Relaxed structures: amorphous SiO2/HfO2 with an oxide layer of 75% Gd and 25% Ta

Each slab has the added oxide between SiO2 below and HfO2 above. Learned potentials melted, quenched and relaxed it. DFT then relaxed only its middle, for up to 12 steps.

A slab (Gd6Hf24O110Si24Ta2), relaxed in r2SCAN:
166
Lattice="10.5 0 0 0 10.5 0 0 0 29" pbc="T T F"
O 6.755 5.609 5.139
O 3.919 6.022 5.129
O 9.316 6.219 5.146
O 10.026 8.776 5.145
O 8.464 3.611 5.313
O 1.366 6.71 5.312
O 8.96 0.891 5.528
Si 8.218 5.173 5.712
Si 10.4 7.28 5.713
O 2.693 2.35 5.826
Si 5.292 5.45 5.812
O 5.055 3.831 5.88
O 0.951 0.298 5.993
Si 9.948 10.167 5.996
Si 8.991 2.382 6.232
Si 2.692 6.386 6.163
O 4.995 1.237 6.52
Si 4.161 2.634 6.498
O 0.071 2.704 6.505
Si 1.38 1.749 6.591
O 3.12 7.67 7.057
O 5.299 9.043 7.132
O 5.401 6.365 7.179
O 2.547 5.173 7.256
O 8.339 5.241 7.331
O 10.437 7.407 7.344
O 9.418 9.768 7.494
Si 5.199 0.071 7.646
O 8.08 2.36 7.586
Si 4.609 7.704 7.714
O 3.86 3.095 8.02
O 1.715 1.569 8.155
Si 9.597 8.398 8.344
O 6.625 0.3 8.354
O 3.906 0.121 8.625
Si 3.162 4.442 8.584
O 8.208 7.57 8.613
Si 8.342 5.941 8.772
Si 7.521 1.557 8.871
Si 2.723 0.968 9.317
O 4.765 7.87 9.306
O 3.966 5.526 9.43
O 9.727 5.513 9.541
O 2.004 4.019 9.678
O 7.124 5.328 9.672
O 6.829 2.724 9.762
O 10.312 8.557 9.775
O 8.585 0.89 9.898
O 3.398 2.038 10.348
O 1.823 0.082 10.372
Si 4.151 6.831 10.381
Si 7.12 4.029 10.667
Si 2.505 3.237 11.032
Si 9.775 5.345 11.169
Si 9.776 8.362 11.307
Si 8.362 0.38 11.428
O 8.577 4.171 11.441
O 5.256 6.22 11.45
O 3.219 7.618 11.405
O 8.443 9.263 11.476
O 9.373 6.855 11.687
O 1.401 2.392 11.892
O 6.088 3.927 11.901
O 3.458 4.169 11.935
O 6.936 0.772 12.044
Ta 1.044 0.482 12.069
O 0.431 4.794 12.088
O 9.667 1.022 12.219
O 0.403 9.039 12.281
Si 4.857 4.859 12.357
Gd 4.683 7.8 13.11
Gd 9.829 3.417 13.516
O 1.953 0.253 13.633
Si 6.524 0.557 13.647
O 4.742 5.517 13.806
O 5.474 1.783 13.924
O 5.8 9.597 13.91
O 7.916 0.78 14.427
O 3.269 8.062 14.624
Gd 1.137 8.498 14.552
O 9.124 5.115 14.741
O 0.36 2.333 14.958
O 3.197 2.987 15.026
O 9.371 8.193 14.98
Si 4.587 2.132 15.237
O 3.934 0.706 15.717
Hf 1.882 1.389 15.666
Gd 3.804 5.173 15.957
Ta 9.322 6.502 15.951
O 0.829 6.83 16.005
O 0.903 10.108 16.016
Gd 8.813 10.158 16.041
Gd 4.711 9.06 16.097
O 5.439 3.145 16.199
O 5.14 6.875 16.341
O 7.715 6.95 16.805
O 6.729 10.043 16.754
O 2.023 1.371 17.692
O 2.352 5.318 17.706
O 9.89 5.627 17.732
O 9.776 0.82 17.753
O 2.381 8.527 17.837
O 4.797 4.969 18
O 10.142 8.515 17.957
Hf 6.138 6.595 18.12
Hf 1.126 6.811 18.119
O 4.767 1.462 18.185
Hf 5.89 3.229 18.205
Hf 1.016 10.16 18.193
O 5.214 8.63 18.273
O 7.268 4.697 18.502
Hf 6.189 0.033 18.601
O 7.298 1.867 18.667
Hf 9.049 1.409 19.488
Hf 8.948 5.166 19.457
O 7.714 6.998 19.468
Hf 3.307 1.605 19.572
Hf 3.402 5.021 19.55
Hf 3.616 8.504 19.584
Hf 9.007 8.459 19.624
O 7.816 10.074 19.616
O 2.388 3.324 19.726
O 2.416 10.258 19.698
O 2.39 6.821 19.775
O 9.712 3.299 19.873
O 4.944 3.304 20.002
O 4.931 6.719 19.951
O 10.265 6.759 20.002
O 10.319 10.263 20.017
O 4.891 10.255 20.124
O 3.759 1.518 21.662
O 9.009 1.523 21.659
O 3.763 5.019 21.662
O 9.012 5.024 21.661
O 3.765 8.524 21.665
O 9.016 8.516 21.662
O 1.034 1.518 21.855
O 6.284 1.519 21.858
O 1.038 5.019 21.857
O 6.288 5.02 21.856
O 1.043 8.518 21.856
O 6.29 8.517 21.858
Hf 5.17 3.269 22.146
Hf 10.42 3.269 22.143
Hf 5.173 6.768 22.146
Hf 10.422 6.769 22.146
Hf 5.171 10.267 22.147
Hf 10.423 10.267 22.142
Hf 2.505 1.517 23.244
Hf 7.754 1.519 23.244
Hf 2.505 5.016 23.246
Hf 7.757 5.019 23.245
Hf 2.509 8.517 23.247
Hf 7.759 8.518 23.246
O 3.797 3.268 23.614
O 9.047 3.271 23.612
O 3.8 6.766 23.615
O 9.051 6.768 23.618
O 3.8 10.269 23.62
O 9.049 10.271 23.61
O 1.356 3.266 23.672
O 6.607 3.27 23.673
O 1.359 6.769 23.676
O 6.61 6.768 23.675
O 1.358 10.266 23.671
O 6.609 10.267 23.672

A slab (Gd6Hf24O110Si24Ta2), relaxed in r2SCAN:
166
Lattice="10.5 0 0 0 10.5 0 0 0 29" pbc="T T F"
O 10.09 9.16 5.049
O 9.346 1.275 5.133
O 10.116 6.56 5.119
O 9.196 4.045 5.265
O 2.081 8.043 5.359
Si 0.441 7.893 5.63
O 7.469 5.895 5.799
Si 9.2 10.285 5.825
Si 9.087 5.543 5.91
O 4.703 9.292 5.949
O 7.614 9.796 5.921
O 5.853 1.203 6.115
Si 9.341 2.633 6.054
O 4.55 5.86 6.106
Si 3.198 8.731 6.431
Si 6.062 10.117 6.46
O 5.995 3.833 6.576
Si 6.083 5.442 6.572
O 8.076 2.392 7.034
O 0.166 2.857 6.956
O 2.293 9.936 7.025
Si 6.465 2.39 7.058
O 10.027 10.475 7.23
Si 3.392 6.002 7.307
O 0.282 7.858 7.272
O 1.754 5.787 7.373
O 9.614 5.577 7.487
O 3.493 7.612 7.583
Si 1.002 10.329 7.925
O 6.267 6.156 8.015
Si 0.398 6.431 8.082
O 6.15 9.936 8.077
O 3.85 4.76 8.277
O 1.461 1.271 8.506
Si 0.568 2.601 8.498
O 6.029 2.026 8.576
O 1.481 3.774 9.085
Si 6.247 0.587 9.277
O 9.72 2.403 9.359
O 0.792 9.539 9.365
Si 6.877 6.206 9.485
Si 2.999 4.088 9.555
O 0.384 6.588 9.649
O 8.251 7.059 9.555
O 7.692 0.71 10.034
O 3.701 2.736 10.08
O 7.151 4.779 10.206
O 5.716 7.019 10.229
O 5.077 0.44 10.4
Si 8.924 1.664 10.548
Si 9.538 6.883 10.537
O 2.802 5.054 10.835
Si 0.196 9.643 10.866
O 9.943 0.549 11.216
Si 4.285 1.74 11.205
O 9.762 8.357 11.152
O 3.796 8.39 11.261
O 9.351 5.531 11.399
O 8.469 2.901 11.524
Si 8.065 4.518 11.562
Si 5.056 7.393 11.605
O 1.377 9.488 12.023
O 5.509 2.281 12.101
O 3.337 0.962 12.257
Si 2.94 5.579 12.359
O 4.484 6.119 12.425
Si 2.597 8.44 12.372
O 2.005 6.932 12.502
O 6.095 8.176 12.573
O 7.294 4.906 12.913
Gd 5.196 10.307 12.975
O 8.749 7.431 13.438
O 2.685 4.564 13.58
O 3.323 9.098 13.665
Gd 6.427 3.061 13.95
O 0.751 2.355 14.009
Gd 1.583 0.032 14.315
Hf 6.912 7.276 14.288
O 8.378 2.152 14.429
O 10.302 5.419 14.545
O 5.933 0.922 14.607
O 0.825 8.445 14.829
Si 9.903 2.004 14.883
Ta 9.908 7.206 14.907
O 5.567 6.128 15.047
Hf 1.256 4.197 15.069
O 5.998 8.939 15.068
O 10.014 0.409 15.23
O 5.456 3.527 15.824
O 8.242 7.722 15.843
Gd 7.69 0.285 15.86
Hf 4.146 5.037 15.871
O 2.288 6.032 15.86
O 10.221 3.015 16.127
O 2.731 3.395 16.148
O 2.77 9.678 16.15
Ta 4.579 9.169 16.343
O 10.407 7.016 16.885
Hf 1.798 7.814 16.947
O 4.152 7.637 17.265
O 7.938 1.764 17.519
O 5.235 10.347 17.548
O 4.25 4.792 17.812
O 8.013 9.726 17.758
O 8.107 4.305 17.935
O 0.779 4.395 17.923
O 0.615 9.231 17.897
Gd 6.088 3.172 18.026
Hf 9.107 8.125 18.133
Hf 9.649 2.991 18.157
Hf 2.559 3.269 18.163
O 1.224 1.788 18.329
O 7.372 7.125 18.539
O 4.027 2.065 18.578
O 2.152 6.947 18.766
Hf 0.764 0.116 19.359
Hf 7.846 0.412 19.389
Gd 4.335 6.243 19.393
Hf 4.625 0.394 19.521
O 9.577 1.478 19.502
Hf 7.97 5.548 19.477
Hf 0.821 5.63 19.487
O 9.711 6.791 19.534
O 6.273 1.633 19.643
O 6.124 4.703 19.845
O 2.701 10.011 19.848
O 9.687 4.243 19.945
O 2.598 4.469 19.903
O 9.511 9.485 19.903
O 6.131 9.602 19.983
O 0.884 0.338 21.57
O 4.395 0.333 21.574
O 7.895 0.337 21.572
O 0.879 5.585 21.567
O 4.394 5.582 21.569
O 7.883 5.588 21.57
O 0.884 3.062 21.761
O 4.387 3.056 21.758
O 7.884 3.061 21.763
O 0.889 8.312 21.756
O 4.392 8.309 21.762
O 7.89 8.31 21.767
Hf 2.636 4.175 22.048
Hf 6.136 4.179 22.053
Hf 9.633 4.18 22.051
Hf 2.64 9.428 22.053
Hf 6.143 9.428 22.056
Hf 9.64 9.432 22.054
Hf 0.886 6.845 23.147
Hf 0.885 1.595 23.152
Hf 4.388 1.594 23.153
Hf 7.887 1.594 23.153
Hf 4.389 6.842 23.15
Hf 7.889 6.842 23.154
O 2.637 0.303 23.521
O 6.144 0.304 23.525
O 9.64 0.304 23.527
O 2.636 5.553 23.512
O 6.138 5.553 23.526
O 9.634 5.554 23.523
O 2.636 2.744 23.578
O 6.133 2.745 23.582
O 9.635 2.746 23.58
O 2.637 7.992 23.578
O 6.137 7.994 23.584
O 9.643 7.995 23.58

A slab (Gd6Hf24O110Si24Ta2), relaxed in r2SCAN:
166
Lattice="10.5 0 0 0 10.5 0 0 0 29" pbc="T T F"
O 8.869 8.301 5.037
O 10.175 5.834 5.158
O 0.759 0.532 5.294
O 0.396 3.266 5.34
O 6.502 7.397 5.284
O 6.655 10.052 5.287
O 6.299 2.237 5.423
O 8.28 4 5.438
O 0.887 8.255 5.599
Si 10.03 7.358 5.725
Si 7.415 8.677 5.681
Si 9.808 4.388 5.833
O 5.803 4.938 5.836
Si 6.811 3.659 6.03
Si 0.844 1.93 6.145
Si 6.358 0.833 6.268
Si 0.954 9.727 6.28
Si 6.037 6.415 6.479
O 2.39 1.992 6.708
O 2.43 9.941 6.948
O 4.859 0.7 6.984
O 4.779 7.23 7.121
O 7.738 0.859 7.167
O 10.222 1.77 7.345
O 9.678 7.114 7.288
O 7.6 8.695 7.324
O 10.159 9.803 7.302
Si 3.263 0.778 7.418
O 9.866 4.404 7.447
O 6.827 3.411 7.627
O 7.197 6.24 7.638
Si 9.21 0.554 7.814
Si 8.287 7.394 8.056
O 2.878 5.903 8.189
O 4.265 3.652 8.445
O 1.597 3.609 8.454
Si 3.914 7.117 8.464
Si 0.069 4.023 8.802
Si 5.835 3.405 8.876
Si 2.914 4.453 8.866
O 3.221 0.948 9.042
O 3.375 8.433 9.092
O 8.992 0.312 9.361
O 9.829 2.918 9.742
O 4.885 6.501 9.689
O 8.443 7.55 9.672
O 5.964 2.02 9.77
O 6.449 4.494 9.899
O 0.241 5.275 9.871
O 2.715 4.547 10.517
Si 2.818 0.918 10.584
O 1.329 1.496 10.776
Si 10.478 2.303 11.102
Si 1.225 4.881 11.104
Gd 8.093 10.237 11.079
Si 5.035 7.089 11.161
Si 7.987 7.282 11.23
O 6.458 7.967 11.274
Si 5.602 1.939 11.357
O 2.69 10.006 11.353
O 3.982 1.764 11.451
Si 6.524 4.79 11.468
O 7.897 5.705 11.65
O 9.342 1.487 11.918
O 0.575 3.615 11.94
O 6.484 0.83 12.128
O 6.264 3.293 12.13
O 5.363 5.74 12.052
O 1.366 6.067 12.143
O 3.875 7.742 12.081
O 8.85 8.322 12.147
Si 2.973 9.004 12.534
O 1.566 8.366 13.214
Si 1.257 6.768 13.558
Gd 7.928 2.133 13.703
O 3.761 9.659 13.777
O 10.304 6.657 14.261
O 7.755 4.162 14.417
Gd 9.703 8.981 14.352
O 2.273 6.135 14.641
O 9.591 0.706 14.654
Gd 2.776 3.811 14.811
O 4.751 5.091 14.868
O 7.671 9.172 14.967
O 1.946 1.561 15.104
Gd 4.104 7.391 15.297
Hf 3.414 0.258 15.457
O 6.938 1.373 15.476
O 4.428 2.134 15.456
O 0.514 3.962 15.641
Hf 6.543 5.058 15.639
O 2.421 9.088 16.005
O 5.17 9.614 16.132
Gd 0.106 1.706 16.244
Hf 10.288 5.729 16.161
O 6.112 6.932 16.281
Ta 6.97 10.216 16.298
O 9.937 8.012 16.432
O 3.243 3.942 16.924
O 8.538 5.256 16.957
Ta 4.769 2.622 17.244
O 6.069 3.927 17.203
O 3.387 0.591 17.539
O 3.719 7.327 17.459
O 8.519 0.453 17.578
O 0.914 5.504 17.845
O 0.618 10.404 17.813
O 7.321 8.849 17.895
Hf 2.636 9.036 17.976
O 5.919 1.277 18.09
Hf 5.682 7.647 18.142
Hf 9.489 8.902 18.109
O 0.798 2.554 18.622
Hf 2.182 3.964 18.581
Hf 8.087 5.119 18.931
O 3.81 2.668 19.043
O 9.214 7.118 18.992
O 1.058 8.22 18.957
O 4.462 9.149 18.953
O 6.39 6.113 19.15
O 7.883 3.094 19.188
Hf 7.701 1.179 19.373
Hf 4.394 0.614 19.503
Hf 0.743 0.845 19.571
Hf 0.549 6.431 19.675
O 9.448 0.019 19.988
O 2.47 10.477 20.021
O 9.679 4.971 20.138
O 2.258 5.193 20.073
O 6.182 0.126 20.198
O 0.764 1.176 21.734
O 4.267 1.171 21.733
O 7.772 1.175 21.737
O 0.767 6.427 21.746
O 4.269 6.422 21.742
O 7.775 6.424 21.741
O 0.771 3.9 21.942
O 4.267 3.895 21.931
O 7.772 3.898 21.936
O 0.771 9.147 21.934
O 4.272 9.145 21.928
O 7.775 9.147 21.931
Hf 2.52 5.013 22.229
Hf 6.02 5.013 22.223
Hf 9.521 5.016 22.23
Hf 2.522 10.262 22.213
Hf 6.023 10.262 22.217
Hf 9.523 10.266 22.22
Hf 0.769 2.424 23.324
Hf 4.268 2.424 23.319
Hf 7.77 2.427 23.323
Hf 0.772 7.68 23.329
Hf 4.273 7.678 23.323
Hf 7.774 7.678 23.324
O 2.517 1.131 23.684
O 6.019 1.131 23.69
O 9.519 1.134 23.694
O 6.016 3.573 23.746
O 2.522 6.385 23.7
O 6.025 6.383 23.694
O 9.521 6.386 23.704
O 2.525 8.828 23.747
O 6.023 8.825 23.745
O 2.521 3.573 23.756
O 9.519 3.575 23.756
O 9.523 8.829 23.751

A slab (Gd6Hf24O110Si24Ta2), relaxed in r2SCAN:
166
Lattice="10.5 0 0 0 10.5 0 0 0 29" pbc="T T F"
O 4.819 0.511 5.067
O 2.461 5.691 5.231
O 5.513 8.206 5.219
O 1.726 8.403 5.334
O 7.354 10.024 5.335
O 10.147 10.12 5.307
O 2.208 0.648 5.395
O 3.628 3.132 5.421
O 5.112 5.533 5.407
O 7.657 6.452 5.372
O 10.402 6.494 5.601
Si 3.611 1.467 5.744
Si 5.764 9.775 5.662
Si 3.704 4.766 5.833
Si 6.106 6.777 5.811
Si 1.202 9.896 5.814
Si 1.471 6.856 5.868
Si 8.765 9.824 6.152
Si 8.962 6.721 6.343
O 8.879 8.307 6.748
O 8.666 0.412 7.341
O 3.866 1.414 7.344
O 5.441 9.821 7.269
O 6.324 6.992 7.416
O 1.096 9.805 7.418
O 8.414 3.063 7.489
O 3.632 4.993 7.454
O 1.766 6.825 7.477
O 8.94 5.704 7.622
Si 7.987 1.631 8.138
Si 5.03 0.634 8.161
O 6.371 1.542 8.211
Si 3.048 6.274 8.299
Si 8.961 4.293 8.419
O 4.09 7.516 8.497
O 0.04 3.918 8.78
Si 5.689 7.363 8.812
Si 0.899 10.299 8.927
O 0.72 1.399 8.982
O 6.552 8.589 9.383
O 2.571 3.151 9.47
Si 0.955 2.857 9.645
O 10.168 9.521 9.614
O 4.619 0.283 9.659
O 8.427 1.64 9.698
O 7.915 4.412 9.738
O 2.219 9.814 9.706
O 3.013 5.647 9.831
O 5.939 6.179 9.868
O 5.139 3.869 10.263
Si 3.522 4.119 10.355
Si 6.493 4.814 10.511
O 0.801 7.269 10.625
Si 3.398 10.356 10.631
Si 10.265 8.447 10.85
Si 7.231 8.675 10.851
O 8.686 7.997 11.005
O 7.2 10.255 11.143
Si 7.975 1.14 11.171
O 0.631 2.982 11.22
O 2.965 1.101 11.52
O 3.828 9.079 11.553
O 9.385 0.969 11.94
O 3.03 4.193 11.9
Gd 2.353 6.576 11.937
O 6.208 7.999 11.889
O 7.208 2.237 12.078
O 6.832 5.022 12.089
O 0.271 9.257 12.191
Gd 9.309 3.421 12.608
Si 4.943 8.636 12.682
Hf 2.231 2.381 12.825
O 0.615 5.84 12.957
Si 10.085 10.464 13.059
O 4.131 7.43 13.416
O 5.54 9.862 13.546
O 0.738 1.029 13.571
Si 7.043 5.371 13.737
Gd 5.768 1.558 13.905
O 3.752 2.182 13.955
O 0.813 3.447 13.96
O 8.541 4.895 14.017
O 8.978 9.867 14.043
O 6.708 6.882 14.248
O 8.88 2.179 14.57
O 5.815 4.62 14.601
Ta 0.886 5.485 14.756
O 2.729 5.77 14.823
Gd 7.236 9.054 15.107
Hf 4.733 6.325 15.171
Ta 10.486 2.201 15.392
O 0.157 6.958 15.571
O 6.329 0.549 15.762
O 0.763 0.667 16.038
O 0.213 4.158 16.107
O 5.358 8.004 16.062
O 4.53 5.835 17.18
O 10.023 2.228 17.504
O 7.35 9.151 17.543
Gd 0.704 7.68 17.575
Hf 6.218 0.548 17.727
O 7.383 2.271 17.673
O 1.799 5.646 17.744
O 7.15 5.974 17.737
O 2.107 9.383 17.717
O 9.947 9.498 17.702
O 2.019 2.367 17.8
Gd 5.93 4.006 17.795
Hf 0.778 0.496 17.994
Hf 0.752 3.937 18.04
Hf 5.867 7.628 17.972
O 4.787 1.89 18.12
O 4.95 9.611 18.41
O 9.614 4.24 19.108
O 9.595 7.361 19.069
Hf 8.612 2.292 19.196
Hf 3.213 5.784 19.175
Hf 8.638 9.294 19.188
Hf 3.305 2.415 19.294
O 4.373 4.16 19.329
Hf 8.335 5.854 19.326
O 4.411 7.38 19.318
Hf 3.247 9.146 19.297
O 9.821 0.65 19.526
O 7.269 0.51 19.605
O 2.258 0.548 19.688
O 7.191 4.029 19.725
O 1.957 7.528 19.705
O 1.907 4.031 19.768
O 7.154 7.634 19.752
O 3.13 2.295 21.356
O 8.383 2.296 21.374
O 3.126 5.794 21.355
O 8.378 5.799 21.373
O 3.131 9.308 21.357
O 8.386 9.305 21.374
O 0.6 2.295 21.56
O 5.857 2.297 21.566
O 0.598 5.794 21.556
O 5.852 5.799 21.56
O 0.603 9.297 21.561
O 5.858 9.3 21.565
Hf 1.718 0.547 21.842
Hf 1.714 4.045 21.839
Hf 1.712 7.546 21.838
Hf 6.972 0.548 21.859
Hf 6.968 4.048 21.856
Hf 6.967 7.548 21.857
Hf 4.377 2.297 22.947
Hf 4.376 5.797 22.944
Hf 4.38 9.3 22.945
Hf 9.634 2.293 22.956
Hf 9.632 5.793 22.956
Hf 9.637 9.295 22.957
O 8.341 0.548 23.335
O 3.087 0.552 23.317
O 3.083 4.048 23.313
O 8.336 4.046 23.33
O 3.083 7.549 23.307
O 8.337 7.548 23.33
O 0.284 0.544 23.377
O 5.527 0.547 23.379
O 0.279 4.044 23.374
O 5.523 4.05 23.374
O 0.28 7.542 23.372
O 5.522 7.548 23.375

A slab (Gd6Hf24O110Si24Ta2), relaxed in r2SCAN:
166
Lattice="10.5 0 0 0 10.5 0 0 0 29" pbc="T T F"
O 3.032 5.545 5.018
O 3.666 2.724 5.095
O 1.016 7.548 5.053
O 10.329 9.98 5.244
O 8.821 7.913 5.319
O 6.169 8.656 5.443
O 4.324 0.111 5.479
O 1.853 0.997 5.626
O 9.912 2.078 5.739
O 6.963 6.157 5.683
Si 2.386 6.914 5.7
O 3.54 8.05 5.681
Si 10.304 8.427 5.721
Si 3.625 4.202 5.785
Si 3.38 1.358 5.947
Si 7.364 7.682 5.987
Si 4.714 9.126 6.024
Si 0.332 0.782 6.062
O 7.902 3.769 6.171
O 5.187 4.408 6.152
O 10.488 4.592 6.463
Si 6.7 4.818 6.529
Si 9.413 3.357 6.607
O 2.556 3.998 7.008
O 1.871 6.428 7.184
Si 1.29 4.928 7.42
O 10.494 8.426 7.352
O 3.558 1.579 7.553
O 7.48 7.823 7.586
O 4.841 9.188 7.626
O 0.295 0.471 7.665
O 6.757 5.049 8.14
O 9.469 2.91 8.168
Si 10.331 9.633 8.441
O 4.723 3.605 8.768
Si 4.149 2.117 8.934
O 0.799 4.66 8.94
Si 5.381 5.08 9.047
O 4.472 6.311 8.957
Si 7.645 8.369 9.083
O 8.839 9.502 9.093
Si 4.94 9.753 9.147
O 5.169 0.881 9.318
Si 10.138 3.643 9.466
O 0.891 9.366 9.625
O 6.303 9.034 9.711
O 2.937 2.248 9.98
O 8.146 7.1 10.024
O 3.569 9.482 10.022
O 9.003 4.529 10.239
O 0.331 2.57 10.466
O 6.314 5.025 10.537
Si 7.874 5.603 10.65
Si 2.087 9.605 10.672
Si 1.79 2.116 11.091
O 1.754 0.504 11.453
O 1.864 8.475 11.841
O 4.003 6.585 11.881
O 7.906 5.875 12.267
O 2.126 2.918 12.421
Gd 5.599 5.345 12.692
O 6.136 0.785 12.823
Gd 9.381 7.546 12.848
Ta 2.608 7.08 12.933
O 7.605 8.856 12.908
O 4.984 3.266 13.13
O 0.846 6.223 13.126
Si 7.334 10.335 13.405
O 8.646 0.718 13.603
Si 5.45 1.879 13.805
O 3.431 5.517 14.133
Gd 2.873 3.258 14.379
O 3.334 8.158 14.358
O 10.449 8.979 14.463
O 4.156 1.246 14.602
Gd 10.387 0.88 14.745
O 0.688 2.862 14.782
O 6.816 5.105 14.854
O 8.972 6.79 14.877
O 6.523 2.389 14.985
O 6.556 10.089 14.987
Gd 0.177 5.092 15.075
Si 6.369 3.814 15.727
O 1.482 7.017 15.668
Si 0.822 8.485 15.708
Gd 4.149 9.693 15.712
O 5.355 7.288 15.789
Hf 3.476 6.367 15.947
Hf 7.292 6.837 15.877
O 1.792 9.804 15.998
O 8.937 4.166 16.143
O 4.834 4.286 16.139
O 2.104 4.639 16.247
O 8.882 0.322 16.413
Si 7.356 10.28 16.361
O 7.667 8.728 16.935
O 6.867 3.581 17.329
O 0.179 8.412 17.307
O 3.371 8.148 17.469
O 6.594 0.513 17.567
O 7.488 6.011 17.701
O 3.504 0.332 17.751
O 10.452 5.599 17.822
O 0.048 3.16 17.957
Ta 8.865 4.259 17.957
O 3.625 5.673 18.001
O 0.291 0.329 18.145
O 3.487 3.058 18.052
Hf 2.001 9.584 18.147
Hf 9.219 9.555 18.117
Hf 1.802 4.184 18.194
Hf 5.095 4.189 18.235
O 8.526 2.696 19.187
Hf 3.737 7.133 19.344
O 5.513 7.989 19.312
Hf 6.877 1.334 19.402
Hf 3.596 1.484 19.397
Hf 10.466 1.773 19.449
Hf 0.137 6.76 19.419
O 8.921 7.981 19.376
O 5.442 2.7 19.523
Hf 7.12 6.915 19.492
O 1.793 7.974 19.481
O 1.76 2.625 19.666
O 8.747 0.198 19.775
O 1.714 5.411 19.846
O 8.841 5.403 19.844
O 5.474 5.478 19.81
O 2.067 0.097 19.924
O 5.297 0.23 19.959
O 0.091 1.342 21.511
O 3.599 1.344 21.506
O 7.102 1.338 21.515
O 0.088 6.59 21.511
O 3.597 6.589 21.507
O 7.093 6.589 21.511
O 0.092 4.065 21.7
O 3.595 4.068 21.7
O 7.092 4.061 21.7
O 0.096 9.318 21.703
O 3.6 9.319 21.691
O 7.102 9.314 21.703
Hf 1.843 5.185 21.993
Hf 5.346 5.186 21.994
Hf 8.841 5.184 21.993
Hf 1.849 10.437 21.989
Hf 5.353 10.437 21.989
Hf 8.849 10.437 22
Hf 0.094 2.601 23.092
Hf 3.596 2.602 23.09
Hf 7.095 2.6 23.096
Hf 7.095 7.849 23.093
Hf 0.093 7.851 23.092
Hf 3.596 7.854 23.084
O 1.85 1.313 23.457
O 5.347 1.313 23.459
O 8.849 1.312 23.472
O 1.843 3.754 23.52
O 5.344 3.754 23.524
O 8.843 3.752 23.52
O 1.844 6.565 23.457
O 5.346 6.563 23.463
O 8.843 6.56 23.463
O 1.849 9.004 23.514
O 5.344 9.005 23.515
O 8.846 9.002 23.528
